Relaxed structures from a DFT study of the reaction O-H* + HfCl4 → O-HfCl3* + HCl (first ligand exchange) on amorphous SiO2 with 4.1 OH per nm²

They can include metastable forms and reference structures, such as a clean host or a free molecule. Learned potentials proposed many of the starting structures, and made any amorphous part.

A slab (Cl4H12HfO60Si29), relaxed in r2SCAN+rVV10 with the first 34 atoms held:
106
Lattice="12.0481 0 0 -0.1842 12.0409 0 0 0 27.5" pbc="T T F"
H 6.495 8.504 6
H 1.397 2.37 6.221
H 5.891 4.253 6.189
H 11.44 11.547 6.235
O 0.269 11.591 6.618
O 0.771 2.226 6.933
O 8.161 3.645 7.092
H 10.633 4.226 7.212
Si 6.606 3.958 7.436
Si 6.571 8.685 7.449
Si 0.771 0.764 7.654
O 7.192 10.182 7.743
H 2.94 4.14 7.884
Si 9.444 3.98 8.027
O 5.941 2.668 8.148
O 7.549 7.546 8.092
O 5.076 8.57 8.086
O 2.237 0.405 8.21
O 6.488 5.182 8.481
O 9.145 0.083 8.704
O 11.695 0.874 8.784
O 9.067 5.368 8.81
O 3.884 10.753 8.875
O 9.703 2.679 8.951
Si 7.654 6.183 8.968
Si 7.948 10.878 9
Si 3.326 0.06 9.347
Si 10.2 1.178 9.301
Si 4.285 9.267 9.312
O 8.806 9.659 9.647
O 2.968 8.441 9.835
O 6.863 11.426 10.101
O 5.329 9.28 10.562
O 2.308 11.819 10.685
Si 3.015 4.305 9.335
O 2.997 5.899 9.483
O 4.47 1.167 9.661
Si 5.364 2.516 9.667
O 4.389 3.754 9.985
O 1.812 3.607 10.169
O 7.325 6.4 10.542
Si 2.839 7.031 10.595
O 6.538 2.619 10.8
O 10.363 1.095 10.901
Si 9.204 9.459 11.209
O 1.406 6.797 11.33
O 10.701 9.972 11.456
O 11.744 3.285 11.568
O 4.124 7.044 11.597
O 9.066 3.184 11.747
Si 1.312 3.326 11.686
O 9.001 7.945 11.71
Si 7.125 11.489 11.702
Si 10.472 2.36 11.917
Si 4.964 8.412 11.918
O 7.983 0.863 12.04
Si 7.637 2.438 11.979
Si 7.654 7.07 11.97
Si 2.018 0.298 12.139
O 8.189 10.353 12.094
O 1.97 1.931 12.22
O 0.333 11.814 12.351
O 6.413 7.998 12.478
O 1.703 4.582 12.674
O 5.887 11.338 12.731
Si 1.197 6.132 12.806
Si 11.438 10.582 12.758
O 3.991 9.285 12.86
O 7.922 6.045 13.197
O 0.294 9.349 13.288
O 2.785 11.653 13.26
O 10.722 1.827 13.41
O 7.184 2.785 13.497
O 11.746 6.108 13.465
O 1.968 7.204 13.764
O 10.325 11.206 13.779
Si 3.399 10.319 13.959
Si 1.198 8.528 14.36
Si 5.986 11.304 14.381
Si 10.355 0.651 14.465
H 8.067 10.458 14.546
O 9.693 7.281 14.642
Si 8.231 6.564 14.725
Si 7.448 1.869 14.825
O 6.285 0.765 14.939
O 8.816 0.989 14.878
Si 11.186 6.756 14.864
O 2.309 9.556 14.886
O 7.172 10.304 14.872
O 4.602 10.724 14.94
H 7.072 8.473 15.171
O 7.088 7.511 15.302
O 0.119 7.923 15.408
O 11.382 0.574 15.694
H 7.88 4.481 15.745
H 11.387 4.67 15.801
O 8.445 5.299 15.756
O 7.301 2.969 16.01
O 11.18 5.586 16.043
H 11.357 1.269 16.361
H 7.524 2.76 16.924
Cl 10.288 3.045 17.089
Cl 9.469 7.676 17.71
Hf 9.689 5.338 17.79
Cl 7.701 4.658 18.816
Cl 11.227 5.299 19.52

A slab (Cl4H12HfO60Si29), relaxed in r2SCAN+rVV10 with the first 34 atoms held:
106
Lattice="12.0481 0 0 -0.1842 12.0409 0 0 0 27.5" pbc="T T F"
H 6.495 8.504 6
H 1.397 2.37 6.221
H 5.891 4.253 6.189
H 11.44 11.547 6.235
O 0.269 11.591 6.618
O 0.771 2.226 6.933
O 8.161 3.645 7.092
H 10.633 4.226 7.212
Si 6.606 3.958 7.436
Si 6.571 8.685 7.449
Si 0.771 0.764 7.654
O 7.192 10.182 7.743
H 2.94 4.14 7.884
Si 9.444 3.98 8.027
O 5.941 2.668 8.148
O 7.549 7.546 8.092
O 5.076 8.57 8.086
O 2.237 0.405 8.21
O 6.488 5.182 8.481
O 9.145 0.083 8.704
O 11.695 0.874 8.784
O 9.067 5.368 8.81
O 3.884 10.753 8.875
O 9.703 2.679 8.951
Si 7.654 6.183 8.968
Si 7.948 10.878 9
Si 3.326 0.06 9.347
Si 10.2 1.178 9.301
Si 4.285 9.267 9.312
O 8.806 9.659 9.647
O 2.968 8.441 9.835
O 6.863 11.426 10.101
O 5.329 9.28 10.562
O 2.308 11.819 10.685
Si 3.017 4.299 9.33
O 3.002 5.895 9.459
O 4.471 1.167 9.662
Si 5.363 2.518 9.668
O 4.391 3.756 9.983
O 1.818 3.587 10.157
O 7.331 6.413 10.537
Si 2.846 7.021 10.576
O 6.53 2.625 10.809
O 10.354 1.093 10.902
Si 9.203 9.483 11.214
O 1.407 6.786 11.291
O 11.739 3.279 11.535
O 10.685 10.013 11.495
O 4.139 7.03 11.566
Si 1.308 3.314 11.673
O 9.013 7.968 11.716
Si 7.111 11.494 11.704
O 9.055 3.188 11.753
Si 10.465 2.369 11.903
Si 4.963 8.394 11.913
O 7.974 0.866 12.031
Si 7.626 2.44 11.989
Si 7.665 7.093 11.952
Si 2.02 0.282 12.145
O 8.178 10.363 12.104
O 1.949 1.913 12.219
O 0.35 11.771 12.391
O 6.423 8.004 12.478
O 1.69 4.573 12.649
O 5.875 11.35 12.741
Si 1.177 6.121 12.762
Si 11.435 10.564 12.817
O 3.991 9.256 12.867
O 7.976 6.065 13.164
O 2.792 11.628 13.258
O 10.728 1.839 13.396
O 11.712 6.137 13.372
O 0.198 9.289 13.374
O 7.189 2.764 13.52
O 1.957 7.181 13.726
O 10.373 11.22 13.885
Si 3.368 10.275 13.961
Si 1.158 8.446 14.386
Si 5.94 11.303 14.388
Si 10.353 0.703 14.469
Cl 4.891 5.534 14.586
H 8.034 10.528 14.58
Si 8.205 6.486 14.71
O 8.787 0.927 14.821
Si 7.439 1.834 14.84
Si 11.25 6.516 14.91
O 9.71 7.005 14.878
O 2.253 9.526 14.867
O 7.143 10.298 14.875
O 4.57 10.696 14.945
O 6.248 0.758 14.97
H 7.118 8.576 15.114
O 7.126 7.601 15.261
O 0.139 7.749 15.446
O 11.314 0.955 15.738
H 7.811 4.372 15.788
O 7.745 5.364 15.788
O 11.287 5.226 15.873
O 7.51 2.828 16.119
H 0.062 4.901 16.242
H 11.291 0.363 16.491
H 6.731 2.982 16.687
Hf 5.828 6.345 16.671
Cl 4.062 7.814 17.073
Cl 5.338 4.315 17.812
Cl 7.279 7.217 18.337

A slab (Cl4H12HfO60Si29), relaxed in r2SCAN+rVV10 with the first 34 atoms held:
106
Lattice="12.0481 0 0 -0.1842 12.0409 0 0 0 27.5" pbc="T T F"
H 6.495 8.504 6
H 1.397 2.37 6.221
H 5.891 4.253 6.189
H 11.44 11.547 6.235
O 0.269 11.591 6.618
O 0.771 2.226 6.933
O 8.161 3.645 7.092
H 10.633 4.226 7.212
Si 6.606 3.958 7.436
Si 6.571 8.685 7.449
Si 0.771 0.764 7.654
O 7.192 10.182 7.743
H 2.94 4.14 7.884
Si 9.444 3.98 8.027
O 5.941 2.668 8.148
O 7.549 7.546 8.092
O 5.076 8.57 8.086
O 2.237 0.405 8.21
O 6.488 5.182 8.481
O 9.145 0.083 8.704
O 11.695 0.874 8.784
O 9.067 5.368 8.81
O 3.884 10.753 8.875
O 9.703 2.679 8.951
Si 7.654 6.183 8.968
Si 7.948 10.878 9
Si 3.326 0.06 9.347
Si 10.2 1.178 9.301
Si 4.285 9.267 9.312
O 8.806 9.659 9.647
O 2.968 8.441 9.835
O 6.863 11.426 10.101
O 5.329 9.28 10.562
O 2.308 11.819 10.685
Si 3.013 4.296 9.33
O 3.024 5.892 9.446
O 4.474 1.162 9.659
Si 5.363 2.514 9.669
O 4.382 3.745 9.989
O 1.804 3.602 10.16
O 7.315 6.42 10.533
Si 2.858 7.016 10.563
O 6.519 2.615 10.822
O 10.32 1.08 10.905
Si 9.207 9.472 11.212
O 1.411 6.784 11.255
O 11.721 3.249 11.538
O 10.689 9.998 11.502
O 4.142 7.021 11.566
Si 1.289 3.31 11.672
O 8.998 7.959 11.711
Si 7.1 11.472 11.703
O 9.03 3.167 11.771
Si 10.442 2.347 11.919
Si 4.955 8.399 11.91
Si 7.598 2.435 12.02
Si 7.65 7.086 11.957
Si 2.009 0.282 12.144
O 7.913 0.852 12.104
O 8.193 10.365 12.1
O 1.955 1.918 12.215
O 0.327 11.799 12.376
O 6.406 7.998 12.49
O 1.654 4.58 12.644
Si 1.153 6.135 12.723
O 5.849 11.237 12.696
O 3.946 9.24 12.843
Si 11.412 10.595 12.821
O 7.937 6.035 13.15
O 11.669 6.206 13.267
O 2.763 11.613 13.266
O 10.689 1.832 13.416
O 0.211 9.342 13.387
O 7.15 2.79 13.548
O 1.933 7.182 13.703
O 10.33 11.251 13.862
Si 3.356 10.26 13.956
Si 5.953 11.208 14.342
Si 1.153 8.46 14.376
H 8.021 10.339 14.438
Si 10.329 0.706 14.519
Si 8.241 6.45 14.7
O 9.689 7.187 14.724
O 6.241 0.687 14.845
Si 7.38 1.815 14.842
Si 11.193 6.613 14.785
O 7.153 10.234 14.847
O 8.794 1.058 14.947
O 2.275 9.49 14.89
O 4.576 10.644 14.93
H 7.057 8.29 15.263
O 7.102 7.329 15.378
O 0.124 7.754 15.418
H 9.349 4.732 15.53
O 8.417 5.04 15.565
O 11.223 5.213 15.608
O 11.307 0.742 15.788
O 7.064 2.696 16.203
H 6.129 2.986 16.222
H 11.127 1.405 16.465
H 11.273 5.172 16.569
Cl 5.549 5.015 17.027
Cl 9.865 3.129 17.463
Hf 7.75 4.325 17.681
Cl 8.645 6.323 18.484
Cl 7.105 3.202 19.602

A slab (Cl4H12HfO60Si29), relaxed in r2SCAN+rVV10 with the first 34 atoms held:
106
Lattice="12.0481 0 0 -0.1842 12.0409 0 0 0 27.5" pbc="T T F"
H 6.495 8.504 6
H 1.397 2.37 6.221
H 5.891 4.253 6.189
H 11.44 11.547 6.236
O 0.269 11.59 6.618
O 0.771 2.226 6.933
O 8.161 3.645 7.092
H 10.634 4.226 7.212
Si 6.606 3.958 7.436
Si 6.571 8.685 7.449
Si 0.771 0.764 7.654
O 7.192 10.182 7.744
H 2.94 4.14 7.884
Si 9.444 3.98 8.027
O 5.941 2.668 8.148
O 7.549 7.546 8.092
O 5.076 8.57 8.086
O 2.237 0.405 8.21
O 6.488 5.182 8.481
O 9.145 0.083 8.704
O 11.695 0.874 8.784
O 9.067 5.368 8.81
O 3.884 10.753 8.875
O 9.703 2.679 8.951
Si 7.654 6.183 8.968
Si 7.948 10.878 9
Si 3.326 0.06 9.346
Si 10.2 1.178 9.301
Si 4.285 9.267 9.312
O 8.806 9.659 9.647
O 2.968 8.441 9.835
O 6.863 11.426 10.101
O 5.329 9.28 10.562
O 2.308 11.819 10.685
Si 3.015 4.3 9.331
O 2.996 5.895 9.467
O 4.47 1.167 9.662
Si 5.361 2.519 9.667
O 4.39 3.758 9.983
O 1.817 3.583 10.155
O 7.329 6.413 10.537
Si 2.843 7.023 10.583
O 6.529 2.627 10.807
O 10.356 1.096 10.901
Si 9.207 9.484 11.212
O 1.407 6.788 11.304
O 11.742 3.282 11.539
O 10.692 10.008 11.492
O 4.137 7.033 11.573
O 9.055 3.195 11.74
Si 1.312 3.314 11.673
O 9.015 7.968 11.711
Si 7.115 11.495 11.705
Si 10.465 2.375 11.898
Si 7.665 7.098 11.948
Si 4.963 8.398 11.915
O 7.975 0.869 12.031
Si 7.63 2.444 11.982
Si 2.02 0.283 12.144
O 8.184 10.365 12.101
O 1.954 1.915 12.22
O 0.346 11.782 12.384
O 6.423 8.006 12.478
O 1.703 4.57 12.646
O 5.883 11.35 12.746
Si 1.184 6.114 12.774
Si 11.439 10.568 12.811
O 3.995 9.262 12.87
O 7.976 6.075 13.166
O 2.786 11.626 13.259
O 10.712 1.849 13.396
O 11.715 6.109 13.383
O 0.218 9.301 13.365
O 7.197 2.776 13.513
O 1.951 7.181 13.738
O 10.372 11.222 13.87
Si 3.37 10.28 13.965
Si 1.162 8.457 14.392
Si 5.944 11.314 14.394
Si 10.357 0.693 14.463
Cl 4.906 5.559 14.698
Si 8.219 6.517 14.702
H 8.048 10.596 14.722
O 8.795 0.946 14.832
Si 7.444 1.848 14.834
Si 11.253 6.536 14.899
O 9.72 7.055 14.857
O 2.267 9.522 14.878
O 7.142 10.314 14.9
O 4.572 10.709 14.945
O 6.254 0.773 14.967
H 7.139 8.606 15.123
O 7.146 7.629 15.267
O 0.127 7.774 15.443
O 11.321 0.773 15.75
H 7.808 4.397 15.756
O 11.387 5.214 15.824
O 7.801 5.39 15.795
O 7.514 2.857 16.103
H 11.435 1.609 16.207
H 6.751 3.001 16.693
Hf 5.914 6.391 16.738
H 11.342 5.329 16.777
Cl 4.211 7.914 17.185
Cl 5.453 4.376 17.918
Cl 7.471 7.235 18.33

A slab (H12O60Si29), relaxed in r2SCAN+rVV10 with the first 34 atoms held:
101
Lattice="12.0481 0 0 -0.1842 12.0409 0 0 0 27.5" pbc="T T F"
H 6.495 8.504 6
H 1.397 2.37 6.221
H 5.891 4.253 6.189
H 11.44 11.547 6.236
O 0.269 11.59 6.618
O 0.771 2.226 6.933
O 8.161 3.645 7.092
H 10.634 4.226 7.212
Si 6.606 3.958 7.436
Si 6.571 8.685 7.449
Si 0.771 0.764 7.654
O 7.192 10.182 7.744
H 2.94 4.14 7.884
Si 9.444 3.98 8.027
O 5.941 2.668 8.148
O 7.549 7.546 8.092
O 5.076 8.57 8.086
O 2.237 0.405 8.21
O 6.488 5.182 8.481
O 9.145 0.083 8.704
O 11.695 0.874 8.784
O 9.067 5.368 8.81
O 3.884 10.753 8.875
O 9.703 2.679 8.951
Si 7.654 6.183 8.968
Si 7.948 10.878 9
Si 3.326 0.06 9.346
Si 10.2 1.178 9.301
Si 4.285 9.267 9.312
O 8.806 9.659 9.647
O 2.968 8.441 9.835
O 6.863 11.426 10.101
O 5.329 9.28 10.562
O 2.308 11.819 10.685
Si 3.016 4.297 9.329
O 3.015 5.893 9.456
O 4.472 1.164 9.661
Si 5.362 2.516 9.667
O 4.387 3.75 9.988
O 1.813 3.588 10.153
O 7.314 6.423 10.531
Si 2.849 7.019 10.572
O 6.525 2.616 10.813
O 10.338 1.092 10.903
Si 9.199 9.467 11.214
O 1.407 6.78 11.274
O 11.732 3.272 11.535
O 10.681 9.996 11.502
O 4.137 7.026 11.573
Si 1.301 3.312 11.669
O 8.997 7.956 11.712
Si 7.106 11.483 11.703
O 9.039 3.181 11.76
Si 10.453 2.368 11.905
Si 4.961 8.397 11.911
Si 7.613 2.437 12.001
Si 7.654 7.076 11.964
Si 2.006 0.28 12.142
O 7.947 0.858 12.071
O 8.181 10.36 12.104
O 1.948 1.914 12.219
O 0.326 11.789 12.372
O 6.408 7.995 12.494
O 1.691 4.572 12.641
Si 1.169 6.122 12.747
O 5.859 11.3 12.716
Si 11.424 10.575 12.815
O 3.969 9.254 12.851
O 7.935 6.021 13.144
O 11.708 6.155 13.337
O 2.759 11.615 13.268
O 10.71 1.841 13.399
O 0.228 9.325 13.371
O 7.15 2.774 13.526
O 1.963 7.179 13.707
O 10.35 11.232 13.871
Si 3.357 10.265 13.958
Si 1.16 8.444 14.374
H 7.992 10.301 14.408
Si 5.953 11.232 14.361
Si 10.337 0.7 14.476
Si 8.265 6.382 14.713
O 9.698 7.156 14.728
Si 7.392 1.826 14.831
O 7.136 10.229 14.847
O 6.259 0.692 14.932
O 8.798 1.02 14.889
Si 11.198 6.571 14.855
O 2.277 9.49 14.887
O 4.566 10.673 14.938
H 7.003 8.202 15.183
O 7.11 7.265 15.398
O 0.141 7.748 15.421
O 8.53 5.032 15.558
O 11.321 0.773 15.753
H 7.853 4.383 15.815
O 11.259 5.293 15.84
H 10.373 4.925 15.995
O 7.214 2.828 16.104
H 11.483 1.627 16.16
H 6.918 2.459 16.938

A slab (Cl3H11HfO60Si29), relaxed in r2SCAN+rVV10 with the first 34 atoms held:
104
Lattice="12.0481 0 0 -0.1842 12.0409 0 0 0 27.5" pbc="T T F"
H 6.495 8.504 6
H 1.397 2.37 6.221
H 5.891 4.253 6.189
H 11.44 11.547 6.235
O 0.269 11.591 6.618
O 0.771 2.226 6.933
O 8.161 3.645 7.092
H 10.633 4.226 7.212
Si 6.606 3.958 7.436
Si 6.571 8.685 7.449
Si 0.771 0.764 7.654
O 7.192 10.182 7.743
H 2.94 4.14 7.884
Si 9.444 3.98 8.027
O 5.941 2.668 8.148
O 7.549 7.546 8.092
O 5.076 8.57 8.086
O 2.237 0.405 8.21
O 6.488 5.182 8.481
O 9.145 0.083 8.704
O 11.695 0.874 8.784
O 9.067 5.368 8.81
O 3.884 10.753 8.875
O 9.703 2.679 8.951
Si 7.654 6.183 8.968
Si 7.948 10.878 9
Si 3.326 0.06 9.347
Si 10.2 1.178 9.301
Si 4.285 9.267 9.312
O 8.806 9.659 9.647
O 2.968 8.441 9.835
O 6.863 11.426 10.101
O 5.329 9.28 10.562
O 2.308 11.819 10.685
Si 3.012 4.296 9.331
O 2.998 5.891 9.464
O 4.473 1.165 9.662
Si 5.364 2.518 9.671
O 4.388 3.753 9.986
O 1.812 3.579 10.154
O 7.313 6.429 10.528
Si 2.844 7.021 10.578
O 6.52 2.623 10.829
O 10.327 1.085 10.903
Si 9.206 9.47 11.211
O 1.407 6.788 11.293
O 11.733 3.257 11.54
O 10.692 9.992 11.482
O 4.138 7.024 11.572
Si 1.302 3.304 11.671
O 9 7.961 11.715
Si 7.105 11.479 11.702
O 9.042 3.171 11.778
Si 10.456 2.353 11.916
Si 4.96 8.397 11.91
Si 7.609 2.44 12.019
Si 7.654 7.083 11.959
Si 2.012 0.279 12.144
O 7.925 0.858 12.092
O 8.193 10.367 12.101
O 1.96 1.912 12.221
O 0.33 11.793 12.364
O 6.41 8.001 12.489
O 1.694 4.567 12.638
O 5.856 11.273 12.709
Si 1.167 6.111 12.758
Si 11.433 10.571 12.796
O 3.961 9.245 12.851
O 7.936 6.019 13.129
O 11.699 6.121 13.344
O 0.248 9.322 13.337
O 2.764 11.611 13.269
O 10.72 1.815 13.402
O 7.165 2.777 13.557
O 1.944 7.164 13.736
O 10.355 11.216 13.848
Si 3.354 10.259 13.959
Si 1.15 8.451 14.375
H 8.013 10.333 14.416
Si 5.953 11.218 14.352
Si 10.362 0.675 14.487
Si 8.227 6.379 14.701
Si 7.415 1.795 14.83
O 9.695 7.077 14.766
O 7.153 10.24 14.845
O 6.256 0.688 14.906
O 8.82 1.015 14.899
Si 11.213 6.553 14.857
O 2.272 9.489 14.89
O 4.571 10.66 14.936
H 7.083 8.288 15.189
O 7.113 7.336 15.355
O 0.097 7.788 15.41
O 8.24 5.001 15.538
O 11.339 0.714 15.757
O 11.39 5.244 15.795
O 7.213 2.652 16.24
H 11.196 1.402 16.418
H 11.376 5.388 16.747
H 6.455 2.362 16.763
Hf 8.309 4.355 17.34
Cl 9.95 2.739 17.871
Cl 9.371 6.207 18.314
Cl 6.331 4.296 18.599

A slab (Cl3H11HfO60Si29), relaxed in r2SCAN+rVV10 with the first 34 atoms held:
104
Lattice="12.0481 0 0 -0.1842 12.0409 0 0 0 27.5" pbc="T T F"
H 6.495 8.504 6
H 1.397 2.37 6.221
H 5.891 4.253 6.189
H 11.44 11.547 6.236
O 0.269 11.59 6.618
O 0.771 2.226 6.933
O 8.161 3.645 7.092
H 10.634 4.226 7.212
Si 6.606 3.958 7.436
Si 6.571 8.685 7.449
Si 0.771 0.764 7.654
O 7.192 10.182 7.744
H 2.94 4.14 7.884
Si 9.444 3.98 8.027
O 5.941 2.668 8.148
O 7.549 7.546 8.092
O 5.076 8.57 8.086
O 2.237 0.405 8.21
O 6.488 5.182 8.481
O 9.145 0.083 8.704
O 11.695 0.874 8.784
O 9.067 5.368 8.81
O 3.884 10.753 8.875
O 9.703 2.679 8.951
Si 7.654 6.183 8.968
Si 7.948 10.878 9
Si 3.326 0.06 9.346
Si 10.2 1.178 9.301
Si 4.285 9.267 9.312
O 8.806 9.659 9.647
O 2.968 8.441 9.835
O 6.863 11.426 10.101
O 5.329 9.28 10.562
O 2.308 11.819 10.685
Si 3.001 4.29 9.332
O 2.984 5.886 9.467
O 4.476 1.166 9.665
Si 5.364 2.523 9.677
O 4.378 3.753 9.985
O 1.801 3.566 10.152
O 7.309 6.434 10.527
Si 2.845 7.02 10.578
O 6.511 2.657 10.849
O 10.321 1.072 10.903
Si 9.218 9.483 11.208
O 1.412 6.792 11.303
O 10.719 9.968 11.464
O 11.735 3.227 11.572
O 4.143 7.023 11.566
Si 1.305 3.287 11.674
O 8.998 7.973 11.715
Si 7.103 11.474 11.708
O 9.051 3.167 11.779
Si 10.451 2.325 11.931
Si 7.641 7.117 11.941
Si 4.947 8.406 11.909
Si 7.611 2.448 12.031
Si 2.019 0.271 12.146
O 7.894 0.869 12.076
O 8.225 10.395 12.095
O 1.971 1.902 12.227
O 0.339 11.775 12.349
O 6.402 8.024 12.486
O 1.702 4.554 12.631
O 5.867 11.243 12.725
Si 1.175 6.095 12.757
O 3.936 9.239 12.846
Si 11.477 10.526 12.777
O 7.91 6.065 13.134
O 11.7 6.108 13.329
O 0.302 9.27 13.287
O 2.757 11.601 13.277
O 10.684 1.767 13.417
O 7.244 2.788 13.6
O 1.96 7.119 13.757
O 10.433 11.138 13.87
Si 3.344 10.248 13.968
Si 1.164 8.416 14.371
Si 5.936 11.24 14.376
Si 10.351 0.592 14.48
Si 8.183 6.49 14.688
O 8.768 0.767 14.791
H 7.638 4.347 14.766
O 9.695 7.009 14.806
H 8.027 10.563 14.776
O 6.221 0.72 14.888
Si 7.465 1.739 14.88
Si 11.227 6.507 14.853
O 2.269 9.465 14.899
O 7.122 10.26 14.915
O 4.56 10.647 14.937
H 7.124 8.441 15.212
O 7.117 7.475 15.336
O 7.962 5 15.42
O 0.086 7.763 15.392
O 11.411 5.173 15.746
O 11.264 0.7 15.795
O 7.535 2.633 16.191
H 11.072 1.378 16.454
H 11.238 5.247 16.692
Hf 8.198 4.039 17.392
Cl 9.139 6.184 17.894
Cl 10.084 2.819 18.094
Cl 6.517 3.978 18.967

A slab (Cl3H11HfO60Si29), relaxed in r2SCAN+rVV10 with the first 34 atoms held:
104
Lattice="12.0481 0 0 -0.1842 12.0409 0 0 0 27.5" pbc="T T F"
H 6.495 8.504 6
H 1.397 2.37 6.221
H 5.891 4.253 6.189
H 11.44 11.547 6.235
O 0.269 11.591 6.618
O 0.771 2.226 6.933
O 8.161 3.645 7.092
H 10.633 4.226 7.212
Si 6.606 3.958 7.436
Si 6.571 8.685 7.449
Si 0.771 0.764 7.654
O 7.192 10.182 7.743
H 2.94 4.14 7.884
Si 9.444 3.98 8.027
O 5.941 2.668 8.148
O 7.549 7.546 8.092
O 5.076 8.57 8.086
O 2.237 0.405 8.21
O 6.488 5.182 8.481
O 9.145 0.083 8.704
O 11.695 0.874 8.784
O 9.067 5.368 8.81
O 3.884 10.753 8.875
O 9.703 2.679 8.951
Si 7.654 6.183 8.968
Si 7.948 10.878 9
Si 3.326 0.06 9.347
Si 10.2 1.178 9.301
Si 4.285 9.267 9.312
O 8.806 9.659 9.647
O 2.968 8.441 9.835
O 6.863 11.426 10.101
O 5.329 9.28 10.562
O 2.308 11.819 10.685
Si 3.001 4.29 9.332
O 2.985 5.886 9.467
O 4.476 1.166 9.665
Si 5.365 2.523 9.676
O 4.379 3.753 9.985
O 1.801 3.567 10.152
O 7.308 6.434 10.527
Si 2.844 7.02 10.578
O 6.512 2.657 10.848
O 10.321 1.073 10.903
Si 9.217 9.483 11.208
O 1.411 6.791 11.303
O 10.717 9.969 11.466
O 11.736 3.226 11.57
O 4.142 7.023 11.567
Si 1.305 3.287 11.674
O 8.997 7.974 11.715
Si 7.103 11.475 11.708
O 9.051 3.167 11.78
Si 10.452 2.325 11.932
Si 7.64 7.117 11.941
Si 4.946 8.406 11.909
Si 7.611 2.448 12.03
Si 2.018 0.271 12.146
O 7.894 0.869 12.076
O 8.223 10.394 12.096
O 1.971 1.903 12.226
O 0.338 11.777 12.349
O 6.401 8.024 12.486
O 1.702 4.554 12.631
O 5.865 11.244 12.724
Si 1.175 6.095 12.758
O 3.936 9.239 12.846
Si 11.476 10.529 12.779
O 7.91 6.066 13.135
O 11.699 6.109 13.33
O 0.3 9.273 13.29
O 2.756 11.601 13.277
O 10.686 1.767 13.418
O 7.24 2.789 13.598
O 1.959 7.121 13.755
O 10.431 11.142 13.871
Si 3.344 10.248 13.968
Si 1.163 8.418 14.372
Si 5.936 11.24 14.375
Si 10.349 0.595 14.482
Si 8.183 6.492 14.688
H 8.028 10.549 14.749
O 8.765 0.774 14.791
H 7.639 4.348 14.769
O 9.695 7.011 14.807
O 6.219 0.72 14.886
Si 7.46 1.742 14.878
Si 11.226 6.507 14.854
O 2.27 9.465 14.899
O 7.123 10.26 14.911
O 4.56 10.647 14.937
H 7.122 8.441 15.215
O 7.117 7.476 15.338
O 7.962 5.003 15.422
O 0.085 7.764 15.392
O 11.41 5.175 15.749
O 11.259 0.703 15.798
O 7.524 2.638 16.188
H 11.063 1.374 16.463
H 11.228 5.253 16.693
Hf 8.182 4.041 17.395
Cl 9.145 6.176 17.9
Cl 10.045 2.799 18.119
Cl 6.475 4.014 18.943
